Relaxed surfaces of Cu3Ga3Al4 (Im-3m)

Miller indices refer to the conventional cell with roughly a = 8.5 Å. A slab's termination, or an adsorbate's site, needn't be the most stable one. Unless it was free, the lattice is the bulk crystal's, which may come from another functional.

A (110) slab (16 Al, 12 Cu and 12 Ga atoms), relaxed in r2SCAN:
40
Lattice="7.4139 0 0 -2.4713 6.9899 0 0 0 26.2468" pbc="T T F"
Ga 3.707 0 7.648
Ga 6.526 1.99 8.112
Cu 4.141 2.299 8.09
Al 1.701 2.359 8.13
Al 3.241 4.631 8.13
Cu 0.802 4.691 8.09
Ga -1.583 5 8.112
Cu 0.685 1.125 10.085
Cu 4.258 5.865 10.085
Al 3.2 1.218 10.169
Al 4.848 3.427 10.188
Al 0.095 3.563 10.188
Al 1.743 5.772 10.169
Ga 5.923 0.911 11.22
Ga -0.981 6.079 11.22
Al 1.662 2.382 12.106
Al 3.281 4.608 12.106
Cu 4.151 2.265 12.276
Cu 0.792 4.725 12.276
Ga -1.236 3.495 12.981
Ga 3.707 0 13.266
Cu 5.734 1.23 13.97
Cu -0.792 5.76 13.97
Al 0.809 1.113 14.141
Al 4.133 5.877 14.141
Ga 3.962 2.584 15.027
Ga 0.981 4.405 15.027
Al 5.037 0.068 16.059
Al -0.729 2.277 16.078
Al 5.671 4.713 16.078
Al -0.095 6.922 16.059
Cu 1.786 2.37 16.161
Cu 3.156 4.62 16.161
Al 0.77 1.136 18.117
Ga 3.359 1.505 18.135
Ga 1.583 5.485 18.135
Al 4.173 5.854 18.117
Cu 5.744 1.196 18.157
Cu -0.802 5.793 18.157
Ga -1.236 3.495 18.599

A (110) slab (16 Al, 12 Cu and 12 Ga atoms), relaxed in r2SCAN with the first 14 atoms held:
40
Lattice="7.4139 0 0 -2.4713 6.9899 0 0 0 25.3022" pbc="T T F"
Ga 6.178 0.874 11.61
Ga -1.236 6.116 11.61
Al 1.665 2.354 12.073
Al 3.278 4.636 12.073
Cu 4.171 2.293 12.179
Cu 0.771 4.697 12.179
Ga 3.707 0 13.123
Ga -1.236 3.495 13.123
Cu 5.714 1.202 14.068
Cu -0.771 5.788 14.068
Al 0.807 1.141 14.174
Al 4.136 5.849 14.174
Ga 3.707 2.621 14.637
Ga 1.236 4.369 14.637
Ga 3.707 0 7.591
Ga -1.236 3.495 7.591
Ga 6.358 0.746 8.036
Al 1.556 2.201 8.023
Cu 4.081 2.357 8.039
Cu 0.861 4.633 8.039
Al 3.386 4.789 8.023
Ga -1.416 6.243 8.036
Cu 0.733 1.037 10.099
Al 3.239 1.235 10.115
Al 0.084 3.465 10.115
Al 4.858 3.525 10.115
Al 1.704 5.755 10.115
Cu 4.209 5.953 10.099
Al 2.416 0.048 16.144
Al -0.76 2.294 16.144
Cu 1.741 2.462 16.149
Cu 3.202 4.528 16.149
Al 5.703 4.696 16.144
Al 2.526 6.942 16.144
Ga 3.829 2.535 17.71
Ga 1.113 4.455 17.71
Al 0.828 1.171 18.101
Cu 5.78 1.156 18.1
Cu -0.837 5.834 18.1
Al 4.114 5.819 18.101

A (211) slab (24 Al, 18 Cu and 18 Ga atoms), relaxed in r2SCAN with the first 24 atoms held:
60
Lattice="7.4139 0 0 0 12.1068 0 0 0 24.6248" pbc="T T F"
Ga 3.707 3.027 10.565
Al 2.42 6.053 10.565
Al 4.994 6.053 10.565
Ga 3.707 9.08 10.565
Ga 6.178 1.513 11.439
Ga 6.178 10.593 11.439
Cu 0.771 0 11.656
Al 0.807 4.077 11.706
Al 0.807 8.03 11.706
Al 3.278 0 11.778
Cu 5.714 3.971 11.767
Cu 5.714 8.136 11.767
Al 6.607 6.053 12.847
Al 1.665 1.976 12.919
Cu 4.171 2.082 12.858
Cu 4.171 10.025 12.858
Al 1.665 10.131 12.919
Cu 1.7 6.053 12.969
Ga 3.707 4.54 13.186
Ga 3.707 7.567 13.186
Al 0.051 0 14.06
Al 4.892 0 14.06
Ga 6.178 3.027 14.06
Ga 6.178 9.08 14.06
Ga 3.95 4.372 8.047
Al 5.481 1.974 8.091
Ga 3.936 7.704 8.062
Al 5.479 10.118 8.067
Cu 5.704 6.043 8.246
Ga 0.572 2.036 8.327
Al 0.771 6.049 8.346
Ga 0.566 10.063 8.316
Cu 3.044 2.041 8.429
Cu 3.042 10.051 8.413
Cu 1.738 4.004 9.32
Cu 1.734 8.1 9.305
Ga 1.78 12.1 9.347
Al 4.281 12.092 9.287
Al 6.601 4.064 9.421
Al 6.597 8.04 9.407
Cu 6.72 12.096 9.478
Ga 0.981 7.481 14.688
Cu 3.174 6.136 15.124
Cu 0.732 2.045 15.301
Al 3.303 2.002 15.253
Al 5.762 6.045 15.34
Cu 0.743 10.004 15.322
Al 3.295 10.06 15.259
Ga 1.856 4.153 15.907
Cu 6.815 3.954 16.267
Al 1.703 12.091 16.268
Cu 4.17 0.001 16.378
Cu 6.764 8.153 16.414
Ga 5.978 1.604 16.629
Al 4.352 7.979 16.606
Al 4.427 4.056 16.694
Ga 5.898 10.456 16.67
Al 0.428 6.032 17.139
Ga 1.822 8.434 17.135
Al 2.966 5.972 17.752

A (111) slab (40 Al, 30 Cu and 30 Ga atoms), relaxed in r2SCAN:
100
Lattice="12.1068 0 0 6.0534 10.4848 0 0 0 26.3945" pbc="T T F"
Al 0 0 7.012
Cu 2.076 1.199 7.798
Cu 10.03 1.199 7.798
Cu 6.053 8.087 7.798
Ga 4.322 0.484 8.162
Ga 7.784 0.484 8.162
Ga 2.58 3.502 8.162
Ga 9.527 3.502 8.162
Al 12.107 4.769 8.211
Ga 4.311 6.5 8.162
Ga 7.796 6.5 8.162
Al 10.183 8.1 8.211
Al 14.03 8.1 8.211
Al 12.107 2.224 8.535
Al 7.98 9.373 8.535
Al 16.234 9.373 8.535
Cu 10.027 5.789 8.902
Cu 14.187 5.789 8.902
Cu 12.107 9.392 8.902
Al 6.053 3.495 9.427
Al 12.107 6.99 9.669
Cu 6.053 1.141 10.111
Cu 4.015 4.672 10.111
Cu 8.092 4.672 10.111
Al 1.946 1.124 10.258
Al 10.161 1.124 10.258
Al 6.053 8.238 10.258
Ga 10.459 4.288 10.869
Ga 13.755 4.288 10.869
Ga 8.943 6.914 10.869
Ga 15.271 6.914 10.869
Ga 10.591 9.768 10.869
Ga 13.623 9.768 10.869
Al 4.09 2.361 11.077
Al 8.017 2.361 11.077
Al 6.053 5.762 11.077
Cu 12.107 2.427 11.151
Cu 8.155 9.271 11.151
Cu 16.058 9.271 11.151
Al 0 0 11.889
Al 12.107 6.99 12.219
Al 6.053 1.191 12.678
Al 4.058 4.647 12.678
Al 8.049 4.647 12.678
Cu 12.107 4.549 12.779
Cu 9.993 8.21 12.779
Cu 14.221 8.21 12.779
Ga 2.952 0 13.197
Ga 9.155 0 13.197
Ga 1.476 2.557 13.197
Ga 10.631 2.557 13.197
Ga 4.577 7.928 13.197
Ga 7.529 7.928 13.197
Cu 3.94 2.275 13.616
Cu 8.167 2.275 13.616
Cu 6.053 5.936 13.616
Al 10.111 5.838 13.717
Al 14.102 5.838 13.717
Al 12.107 9.294 13.717
Al 6.053 3.495 14.175
Al 0 0 14.505
Cu 2.102 1.214 15.244
Cu 10.005 1.214 15.244
Cu 6.053 8.058 15.244
Al 12.107 4.723 15.317
Al 10.143 8.123 15.317
Al 14.07 8.123 15.317
Ga 4.537 0.717 15.525
Ga 7.57 0.717 15.525
Ga 2.889 3.571 15.525
Ga 9.218 3.571 15.525
Ga 4.405 6.197 15.525
Ga 7.701 6.197 15.525
Al 12.107 2.247 16.136
Al 7.999 9.361 16.136
Al 16.214 9.361 16.136
Cu 10.068 5.813 16.284
Cu 14.145 5.813 16.284
Cu 12.107 9.344 16.284
Al 6.053 3.495 16.725
Al 12.107 6.99 16.968
Cu 6.053 1.093 17.493
Cu 3.974 4.696 17.493
Cu 8.133 4.696 17.493
Al 1.926 1.112 17.86
Al 10.18 1.112 17.86
Al 6.053 8.26 17.86
Al 4.13 2.384 18.183
Al 7.977 2.384 18.183
Ga 10.364 3.985 18.232
Ga 13.849 3.985 18.232
Al 6.053 5.716 18.183
Ga 8.633 6.983 18.232
Ga 15.58 6.983 18.232
Ga 10.376 10.001 18.232
Ga 13.838 10.001 18.232
Cu 12.107 2.398 18.596
Cu 8.13 9.286 18.596
Cu 16.084 9.286 18.596
Al 0 0 19.382

A (321) slab (40 Al, 30 Cu and 30 Ga atoms), relaxed in r2SCAN with the first 40 atoms held:
100
Lattice="7.4139 0 0 -2.4713 18.4935 0 0 0 26.7239" pbc="T T F"
Cu 1.7 6.235 11.431
Al 5.749 12.293 11.424
Al -0.807 6.119 11.471
Cu 3.243 12.385 11.504
Ga 3.707 0.991 11.646
Ga 3.707 14.861 11.646
Cu -1.7 16.306 12.145
Al 2.42 3.963 12.218
Al 4.994 3.963 12.218
Ga 1.236 8.586 12.218
Al 4.136 10.136 12.171
Ga 3.707 17.833 12.218
Cu -0.771 10.113 12.291
Al 0.807 16.283 12.265
Ga 3.707 6.935 12.79
Ga 1.236 11.558 12.79
Cu 1.7 14.034 12.932
Cu 5.714 1.691 13.005
Al 0.807 1.807 12.965
Al -0.807 14.127 13.012
Al 0.807 5.688 13.712
Cu 1.7 18.123 13.719
Cu 5.714 5.78 13.792
Al -0.807 18.008 13.759
Ga 6.178 8.256 13.934
Ga 3.707 12.879 13.934
Cu 0.771 9.701 14.433
Ga 3.707 1.981 14.506
Al 6.607 3.532 14.459
Ga -1.236 11.228 14.506
Al 2.42 15.852 14.506
Al 4.994 15.852 14.506
Cu 1.7 3.509 14.579
Al 3.278 9.678 14.553
Ga 6.178 0.33 15.078
Ga 3.707 4.954 15.078
Cu 4.171 7.429 15.22
Al 1.665 7.522 15.3
Cu -1.7 13.58 15.293
Al 0.807 13.695 15.253
Ga -1.854 14.698 7.536
Cu 3.247 10.953 7.729
Ga 1.527 12.645 7.692
Al 5.644 10.846 7.907
Al 3.065 15.051 8.283
Al 4.033 8.682 8.437
Cu 0.583 14.875 8.447
Al -0.835 17.001 8.441
Ga 0.615 0.965 8.452
Cu -0.843 8.663 8.512
Ga 5.67 6.442 8.848
Cu -0.746 12.783 9.045
Al 5.546 0.388 9.074
Cu 3.067 0.465 9.234
Ga 1.322 7.749 9.218
Al 4.143 12.779 9.152
Ga 4.014 2.808 9.376
Al 1.645 16.738 9.776
Cu 5.784 4.358 9.907
Al -0.001 10.532 9.901
Cu 4.263 16.727 9.888
Al 0.818 4.451 9.993
Al 2.573 10.519 9.988
Ga -1.263 14.888 10.234
Cu 1.749 2.223 10.532
Ga 1.278 13.5 10.453
Al 6.646 2.21 10.688
Cu 3.193 8.235 10.781
Al 5.665 8.45 10.775
Ga -1.248 18.316 10.894
Ga 6.509 6.353 16.035
Cu 4.227 11.623 15.951
Al 0.761 17.548 16.024
Al 1.755 11.406 16.057
Cu -1.766 17.567 16.17
Cu 3.154 3.105 16.727
Al 4.935 9.344 16.66
Al 0.12 9.318 16.784
Al 0.698 3.091 16.85
Al 5.587 3.091 16.894
Ga 3.828 14.428 16.862
Al -0.873 15.333 16.889
Cu 1.643 15.426 16.854
Cu 6.835 0.93 17.354
Ga 3.346 17.17 17.42
Ga 1.877 0.854 17.45
Al 3.321 7.146 17.558
Al 4.37 0.931 17.687
Cu 0.794 7.097 17.681
Ga 5.629 12.818 17.877
Cu -0.555 4.971 18.045
Ga 0.862 13.488 18.06
Ga 1.929 4.946 18.197
Al 3.5 11.183 18.309
Al 4.427 4.834 18.436
Cu 0.931 11.145 18.36
Ga 5.948 7.168 18.83
Al 1.821 8.991 18.896
Cu 4.256 8.918 18.976
Ga -1.179 10.226 19.107
